Relaxed structures from a DFT study of Zn at the Σ11 (113)[1-10] symmetric tilt grain boundary in fcc Cu

They can include metastable forms and reference structures, such as a clean host or a free molecule. Learned potentials proposed many of the starting structures, and made any amorphous part.

A slab (Cu175Zn), relaxed in r2SCAN with the first 24 atoms held:
176
Lattice="5.0567 -8.3857 0 5.0567 8.3857 0 0 0 35.59" pbc="T T F"
Cu 3.157 -3.975 16.061
Cu 5.686 -3.975 16.061
Cu 1.893 0.218 16.061
Cu 4.422 0.218 16.061
Cu 6.95 0.218 16.061
Cu 9.479 0.218 16.061
Cu 3.157 4.411 16.061
Cu 5.686 4.411 16.061
Cu 5.686 -6.247 17.254
Cu 1.893 -2.054 17.254
Cu 4.422 -2.054 17.254
Cu 6.95 -2.054 17.254
Cu 3.158 2.139 17.254
Cu 5.686 2.139 17.254
Cu 8.214 2.139 17.254
Cu 4.422 6.332 17.254
Cu 3.157 -3.977 18.452
Cu 5.686 -3.977 18.452
Cu 1.893 0.216 18.452
Cu 4.422 0.216 18.452
Cu 6.95 0.216 18.452
Cu 9.479 0.216 18.452
Cu 3.157 4.409 18.452
Cu 5.686 4.409 18.452
Cu 4.448 -4.37 6.507
Cu 6.976 -4.371 6.507
Cu 0.655 -0.178 6.507
Cu 3.184 -0.178 6.507
Cu 5.712 -0.178 6.507
Cu 8.24 -0.178 6.507
Cu 4.448 4.015 6.507
Cu 6.976 4.015 6.507
Cu 4.448 -6.658 7.431
Cu 3.184 -2.465 7.432
Cu 5.712 -2.465 7.431
Cu 8.241 -2.465 7.431
Cu 1.92 1.728 7.432
Cu 4.448 1.728 7.432
Cu 6.976 1.728 7.432
Cu 5.712 5.921 7.431
Cu 3.181 -4.777 8.559
Cu 5.71 -4.777 8.56
Cu 1.918 -0.584 8.56
Cu 4.446 -0.584 8.56
Cu 6.974 -0.584 8.559
Cu 9.503 -0.584 8.56
Cu 3.182 3.609 8.56
Cu 5.71 3.609 8.559
Cu 5.707 -7.044 9.624
Cu 1.914 -2.852 9.624
Cu 4.443 -2.852 9.624
Cu 6.971 -2.852 9.624
Cu 3.179 1.341 9.624
Cu 5.707 1.341 9.624
Cu 8.236 1.341 9.624
Cu 4.443 5.534 9.624
Cu 4.439 -5.135 10.71
Cu 6.968 -5.135 10.709
Cu 0.647 -0.942 10.71
Cu 3.175 -0.942 10.71
Cu 5.704 -0.942 10.71
Cu 8.232 -0.942 10.709
Cu 4.439 3.251 10.709
Cu 6.968 3.251 10.709
Cu 3.17 -3.225 11.782
Cu 5.698 -3.225 11.782
Cu 1.906 0.968 11.782
Cu 4.434 0.968 11.782
Cu 6.963 0.968 11.782
Cu 9.491 0.968 11.782
Cu 3.17 5.161 11.782
Cu 5.698 5.161 11.782
Cu 5.695 -5.515 12.871
Cu 1.902 -1.322 12.871
Cu 4.43 -1.322 12.87
Cu 6.959 -1.322 12.87
Cu 3.166 2.871 12.87
Cu 5.695 2.871 12.87
Cu 8.223 2.87 12.87
Cu 4.43 7.063 12.871
Cu 4.427 -3.605 13.928
Cu 6.955 -3.605 13.928
Cu 0.634 0.588 13.928
Cu 3.163 0.588 13.928
Cu 5.691 0.588 13.928
Cu 8.22 0.588 13.928
Cu 4.427 4.781 13.928
Cu 6.955 4.781 13.928
Cu 4.425 -5.893 15.046
Cu 3.161 -1.7 15.046
Cu 5.689 -1.7 15.046
Cu 8.218 -1.7 15.046
Cu 1.897 2.493 15.046
Cu 4.425 2.493 15.045
Cu 6.953 2.493 15.045
Cu 5.689 6.686 15.046
Cu 4.424 -5.895 19.46
Cu 3.16 -1.702 19.461
Cu 5.689 -1.702 19.461
Cu 8.217 -1.702 19.461
Cu 1.897 2.491 19.461
Cu 4.425 2.491 19.462
Cu 6.953 2.491 19.462
Cu 5.689 6.684 19.462
Cu 4.429 -3.606 20.588
Cu 6.957 -3.606 20.588
Cu 0.636 0.587 20.588
Cu 3.164 0.587 20.588
Cu 5.693 0.587 20.585
Cu 8.222 0.586 20.588
Cu 4.429 4.78 20.587
Cu 6.957 4.78 20.587
Cu 5.695 -5.518 21.634
Cu 1.903 -1.325 21.635
Cu 4.431 -1.325 21.635
Cu 6.96 -1.326 21.635
Cu 3.167 2.868 21.634
Cu 5.696 2.868 21.637
Cu 8.224 2.867 21.634
Cu 4.432 7.06 21.635
Cu 3.17 -3.228 22.734
Cu 5.699 -3.229 22.735
Cu 1.905 0.966 22.736
Cu 4.435 0.965 22.731
Cu 6.961 0.965 22.731
Cu 9.492 0.965 22.736
Cu 3.17 5.159 22.734
Cu 5.699 5.158 22.735
Cu 4.439 -5.135 23.799
Cu 6.966 -5.135 23.799
Cu 0.646 -0.943 23.799
Cu 3.174 -0.943 23.799
Cu 5.702 -0.944 23.798
Cu 8.231 -0.942 23.799
Cu 4.436 3.251 23.8
Cu 6.968 3.251 23.8
Cu 5.707 -7.043 24.891
Cu 1.915 -2.851 24.887
Cu 4.443 -2.852 24.887
Cu 6.971 -2.852 24.887
Cu 3.182 1.341 24.882
Cu 5.707 1.341 24.884
Cu 8.232 1.341 24.882
Cu 4.442 5.534 24.888
Cu 3.184 -4.765 25.966
Cu 5.711 -4.764 25.97
Cu 1.918 -0.57 25.962
Cu 4.448 -0.57 25.962
Cu 6.975 -0.571 25.962
Cu 9.504 -0.571 25.963
Cu 3.181 3.621 25.967
Cu 5.711 3.621 25.959
Cu 4.445 -6.691 27.031
Cu 3.185 -2.494 27.034
Cu 5.714 -2.494 27.036
Cu 8.243 -2.494 27.034
Cu 1.924 1.695 27.032
Cu 4.451 1.698 27.032
Cu 6.976 1.698 27.031
Cu 5.714 5.886 27.033
Cu 4.445 -4.371 28.166
Cu 6.986 -4.37 28.166
Cu 0.66 -0.194 28.154
Cu 3.19 -0.188 28.158
Cu 5.716 -0.182 28.159
Cu 8.242 -0.188 28.157
Cu 4.455 4.006 28.157
Cu 6.977 4.006 28.157
Cu 1.925 -2.095 29.087
Cu 4.454 -2.087 29.089
Cu 6.98 -2.087 29.089
Cu 3.194 2.103 29.088
Cu 5.715 2.101 29.087
Cu 8.235 2.102 29.087
Cu 4.452 6.291 29.087
Zn 5.716 -6.278 29.174

A slab (Cu175Zn), relaxed in r2SCAN with the first 24 atoms held:
176
Lattice="5.0567 -8.3857 0 5.0567 8.3857 0 0 0 35.59" pbc="T T F"
Cu 3.157 -3.975 16.061
Cu 5.686 -3.975 16.061
Cu 1.893 0.218 16.061
Cu 4.422 0.218 16.061
Cu 6.95 0.218 16.061
Cu 9.479 0.218 16.061
Cu 3.157 4.411 16.061
Cu 5.686 4.411 16.061
Cu 5.686 -6.247 17.254
Cu 1.893 -2.054 17.254
Cu 4.422 -2.054 17.254
Cu 6.95 -2.054 17.254
Cu 3.158 2.139 17.254
Cu 5.686 2.139 17.254
Cu 8.214 2.139 17.254
Cu 4.422 6.332 17.254
Cu 3.157 -3.977 18.452
Cu 5.686 -3.977 18.452
Cu 1.893 0.216 18.452
Cu 4.422 0.216 18.452
Cu 6.95 0.216 18.452
Cu 9.479 0.216 18.452
Cu 3.157 4.409 18.452
Cu 5.686 4.409 18.452
Cu 4.449 -4.37 6.507
Cu 6.977 -4.37 6.507
Cu 0.656 -0.178 6.507
Cu 3.184 -0.177 6.507
Cu 5.713 -0.177 6.508
Cu 8.241 -0.177 6.507
Cu 4.449 4.015 6.508
Cu 6.977 4.015 6.507
Cu 4.449 -6.657 7.432
Cu 3.184 -2.465 7.432
Cu 5.713 -2.464 7.432
Cu 8.241 -2.465 7.432
Cu 1.92 1.728 7.432
Cu 4.449 1.728 7.432
Cu 6.977 1.728 7.432
Cu 5.713 5.921 7.432
Cu 3.182 -4.777 8.56
Cu 5.711 -4.776 8.56
Cu 1.918 -0.584 8.56
Cu 4.447 -0.584 8.56
Cu 6.975 -0.584 8.56
Cu 9.503 -0.584 8.56
Cu 3.182 3.609 8.56
Cu 5.711 3.609 8.56
Cu 5.708 -7.044 9.624
Cu 1.915 -2.852 9.624
Cu 4.444 -2.852 9.624
Cu 6.972 -2.851 9.624
Cu 3.18 1.341 9.624
Cu 5.708 1.341 9.624
Cu 8.236 1.341 9.624
Cu 4.444 5.534 9.624
Cu 4.44 -5.135 10.71
Cu 6.968 -5.135 10.71
Cu 0.647 -0.942 10.71
Cu 3.176 -0.942 10.71
Cu 5.704 -0.942 10.71
Cu 8.233 -0.942 10.71
Cu 4.44 3.251 10.71
Cu 6.968 3.251 10.71
Cu 3.171 -3.225 11.782
Cu 5.699 -3.225 11.782
Cu 1.907 0.968 11.782
Cu 4.435 0.968 11.782
Cu 6.963 0.968 11.782
Cu 9.492 0.968 11.782
Cu 3.171 5.161 11.782
Cu 5.699 5.161 11.783
Cu 5.695 -5.515 12.871
Cu 1.903 -1.322 12.871
Cu 4.431 -1.323 12.871
Cu 6.959 -1.322 12.871
Cu 3.167 2.87 12.871
Cu 5.695 2.871 12.871
Cu 8.224 2.87 12.871
Cu 4.431 7.063 12.871
Cu 4.427 -3.605 13.929
Cu 6.955 -3.605 13.928
Cu 0.635 0.588 13.928
Cu 3.163 0.588 13.928
Cu 5.691 0.588 13.928
Cu 8.22 0.588 13.928
Cu 4.427 4.781 13.928
Cu 6.955 4.781 13.928
Cu 4.425 -5.893 15.046
Cu 3.161 -1.7 15.046
Cu 5.689 -1.7 15.046
Cu 8.218 -1.7 15.046
Cu 1.897 2.493 15.046
Cu 4.425 2.493 15.046
Cu 6.954 2.493 15.046
Cu 5.689 6.686 15.046
Cu 4.425 -5.894 19.461
Cu 3.161 -1.701 19.461
Cu 5.689 -1.701 19.461
Cu 8.218 -1.701 19.461
Cu 1.897 2.491 19.461
Cu 4.425 2.492 19.461
Cu 6.953 2.492 19.461
Cu 5.689 6.684 19.462
Cu 4.43 -3.605 20.588
Cu 6.958 -3.604 20.588
Cu 0.637 0.588 20.588
Cu 3.165 0.588 20.587
Cu 5.694 0.588 20.587
Cu 8.222 0.588 20.587
Cu 4.429 4.781 20.587
Cu 6.958 4.781 20.587
Cu 5.697 -5.516 21.634
Cu 1.904 -1.324 21.634
Cu 4.433 -1.324 21.634
Cu 6.961 -1.324 21.634
Cu 3.168 2.87 21.634
Cu 5.697 2.87 21.634
Cu 8.224 2.869 21.634
Cu 4.432 7.062 21.634
Cu 3.171 -3.225 22.733
Cu 5.7 -3.225 22.736
Cu 1.907 0.968 22.735
Cu 4.435 0.968 22.734
Cu 6.964 0.967 22.733
Cu 9.493 0.968 22.734
Cu 3.171 5.16 22.736
Cu 5.699 5.161 22.734
Cu 4.439 -5.133 23.797
Cu 6.968 -5.131 23.799
Cu 0.647 -0.94 23.796
Cu 3.176 -0.94 23.796
Cu 5.704 -0.94 23.797
Cu 8.231 -0.94 23.798
Cu 4.439 3.253 23.798
Cu 6.967 3.252 23.798
Cu 5.709 -7.039 24.887
Cu 1.916 -2.849 24.884
Cu 4.445 -2.848 24.888
Cu 6.972 -2.845 24.891
Cu 3.18 1.347 24.887
Cu 5.709 1.345 24.885
Cu 8.236 1.344 24.885
Cu 4.443 5.537 24.888
Cu 3.185 -4.76 25.961
Cu 5.714 -4.758 25.966
Cu 1.92 -0.572 25.956
Cu 4.447 -0.567 25.958
Cu 6.977 -0.564 25.964
Cu 9.507 -0.568 25.958
Cu 3.181 3.628 25.967
Cu 5.711 3.627 25.961
Cu 4.451 -6.684 27.031
Cu 3.186 -2.496 27.033
Cu 5.713 -2.486 27.04
Cu 8.245 -2.486 27.04
Cu 1.923 1.692 27.035
Cu 4.451 1.703 27.031
Cu 6.979 1.708 27.032
Cu 5.716 5.89 27.033
Cu 0.664 -0.195 28.149
Cu 3.187 -0.196 28.149
Cu 4.44 -4.381 28.165
Cu 5.709 -0.166 28.151
Cu 8.256 -0.166 28.15
Cu 4.464 4.006 28.166
Cu 6.98 4.01 28.16
Zn 6.981 -4.351 28.283
Cu 5.706 -6.313 29.097
Cu 1.926 -2.095 29.09
Cu 4.458 -2.086 29.09
Cu 6.984 -2.02 29.101
Cu 3.2 2.073 29.097
Cu 5.722 2.105 29.092
Cu 8.241 2.105 29.092
Cu 4.451 6.302 29.09

A slab (Cu176Zn), relaxed in r2SCAN with the first 24 atoms held:
177
Lattice="5.0567 -8.3857 0 5.0567 8.3857 0 0 0 35.59" pbc="T T F"
Cu 3.157 -3.975 16.061
Cu 5.686 -3.975 16.061
Cu 1.893 0.218 16.061
Cu 4.422 0.218 16.061
Cu 6.95 0.218 16.061
Cu 9.479 0.218 16.061
Cu 3.157 4.411 16.061
Cu 5.686 4.411 16.061
Cu 5.686 -6.247 17.254
Cu 1.893 -2.054 17.254
Cu 4.422 -2.054 17.254
Cu 6.95 -2.054 17.254
Cu 3.158 2.139 17.254
Cu 5.686 2.139 17.254
Cu 8.214 2.139 17.254
Cu 4.422 6.332 17.254
Cu 3.157 -3.977 18.452
Cu 5.686 -3.977 18.452
Cu 1.893 0.216 18.452
Cu 4.422 0.216 18.452
Cu 6.95 0.216 18.452
Cu 9.479 0.216 18.452
Cu 3.157 4.409 18.452
Cu 5.686 4.409 18.452
Zn 5.715 -6.289 5.457
Cu 4.452 -4.381 6.464
Cu 6.976 -4.38 6.464
Cu 0.658 -0.167 6.476
Cu 3.183 -0.182 6.484
Cu 5.713 -0.192 6.5
Cu 8.244 -0.184 6.485
Cu 4.449 4.012 6.505
Cu 6.979 4.012 6.505
Cu 3.19 -2.469 7.422
Cu 5.714 -2.472 7.43
Cu 8.238 -2.47 7.424
Cu 4.465 1.724 7.434
Cu 6.962 1.723 7.434
Cu 5.714 5.922 7.422
Cu 4.396 -6.677 7.474
Cu 1.974 1.71 7.474
Cu 3.185 -4.767 8.559
Cu 5.711 -4.765 8.582
Cu 1.915 -0.594 8.56
Cu 4.441 -0.581 8.552
Cu 6.98 -0.581 8.552
Cu 9.507 -0.595 8.559
Cu 3.181 3.619 8.56
Cu 5.712 3.609 8.56
Cu 5.707 -7.045 9.617
Cu 1.914 -2.852 9.623
Cu 4.441 -2.847 9.62
Cu 6.975 -2.846 9.619
Cu 3.185 1.341 9.634
Cu 5.708 1.34 9.63
Cu 8.23 1.341 9.633
Cu 4.446 5.534 9.623
Cu 4.436 -5.135 10.721
Cu 6.971 -5.134 10.72
Cu 0.647 -0.943 10.715
Cu 3.176 -0.941 10.713
Cu 5.704 -0.941 10.705
Cu 8.232 -0.941 10.712
Cu 4.441 3.254 10.713
Cu 6.967 3.254 10.714
Cu 3.171 -3.223 11.78
Cu 5.699 -3.225 11.776
Cu 1.904 0.969 11.78
Cu 4.436 0.968 11.785
Cu 6.962 0.968 11.785
Cu 9.494 0.968 11.78
Cu 3.171 5.162 11.78
Cu 5.699 5.162 11.784
Cu 5.695 -5.515 12.874
Cu 1.903 -1.323 12.874
Cu 4.433 -1.324 12.87
Cu 6.959 -1.323 12.87
Cu 3.169 2.871 12.877
Cu 5.695 2.871 12.875
Cu 8.221 2.87 12.878
Cu 4.43 7.063 12.873
Cu 4.428 -3.605 13.926
Cu 6.955 -3.605 13.926
Cu 0.635 0.587 13.929
Cu 3.163 0.588 13.927
Cu 5.692 0.587 13.929
Cu 8.221 0.587 13.926
Cu 4.427 4.782 13.928
Cu 6.957 4.781 13.928
Cu 4.425 -5.893 15.047
Cu 3.162 -1.7 15.047
Cu 5.69 -1.7 15.045
Cu 8.218 -1.701 15.047
Cu 1.897 2.493 15.047
Cu 4.426 2.493 15.05
Cu 6.953 2.492 15.05
Cu 5.69 6.685 15.047
Cu 4.425 -5.894 19.46
Cu 3.161 -1.701 19.461
Cu 5.69 -1.701 19.461
Cu 8.217 -1.701 19.46
Cu 1.897 2.491 19.46
Cu 4.425 2.491 19.462
Cu 6.954 2.491 19.462
Cu 5.689 6.684 19.461
Cu 4.429 -3.605 20.587
Cu 6.958 -3.605 20.587
Cu 0.636 0.588 20.587
Cu 3.165 0.588 20.587
Cu 5.694 0.588 20.587
Cu 8.222 0.588 20.587
Cu 4.429 4.781 20.587
Cu 6.957 4.781 20.587
Cu 5.697 -5.517 21.633
Cu 1.903 -1.324 21.633
Cu 4.432 -1.324 21.634
Cu 6.961 -1.323 21.634
Cu 3.167 2.869 21.634
Cu 5.696 2.869 21.634
Cu 8.226 2.869 21.634
Cu 4.432 7.062 21.633
Cu 3.171 -3.225 22.734
Cu 5.7 -3.226 22.733
Cu 1.907 0.967 22.734
Cu 4.436 0.968 22.733
Cu 6.964 0.967 22.734
Cu 9.492 0.967 22.734
Cu 3.171 5.16 22.734
Cu 5.699 5.16 22.733
Cu 4.44 -5.133 23.796
Cu 6.968 -5.133 23.797
Cu 0.647 -0.94 23.796
Cu 3.176 -0.94 23.796
Cu 5.704 -0.941 23.796
Cu 8.233 -0.941 23.797
Cu 4.44 3.253 23.796
Cu 6.969 3.252 23.796
Cu 5.709 -7.041 24.886
Cu 1.916 -2.849 24.886
Cu 4.445 -2.848 24.886
Cu 6.973 -2.848 24.886
Cu 3.181 1.345 24.886
Cu 5.709 1.344 24.886
Cu 8.238 1.344 24.886
Cu 4.445 5.537 24.886
Cu 3.185 -4.76 25.96
Cu 5.713 -4.76 25.961
Cu 1.92 -0.567 25.96
Cu 4.449 -0.567 25.96
Cu 6.977 -0.567 25.96
Cu 9.506 -0.568 25.961
Cu 3.185 3.626 25.96
Cu 5.713 3.625 25.96
Cu 4.452 -6.684 27.032
Cu 3.187 -2.491 27.032
Cu 5.715 -2.491 27.032
Cu 8.244 -2.491 27.031
Cu 1.924 1.701 27.032
Cu 4.451 1.702 27.032
Cu 6.98 1.701 27.032
Cu 5.716 5.894 27.032
Cu 4.454 -4.372 28.156
Cu 6.983 -4.373 28.155
Cu 0.662 -0.18 28.156
Cu 3.189 -0.181 28.155
Cu 5.718 -0.18 28.154
Cu 8.246 -0.18 28.155
Cu 4.454 4.013 28.154
Cu 6.982 4.013 28.154
Cu 5.718 -6.277 29.083
Cu 1.926 -2.086 29.083
Cu 4.454 -2.085 29.084
Cu 6.981 -2.084 29.082
Cu 3.189 2.108 29.083
Cu 5.718 2.108 29.082
Cu 8.247 2.108 29.083
Cu 4.454 6.301 29.082
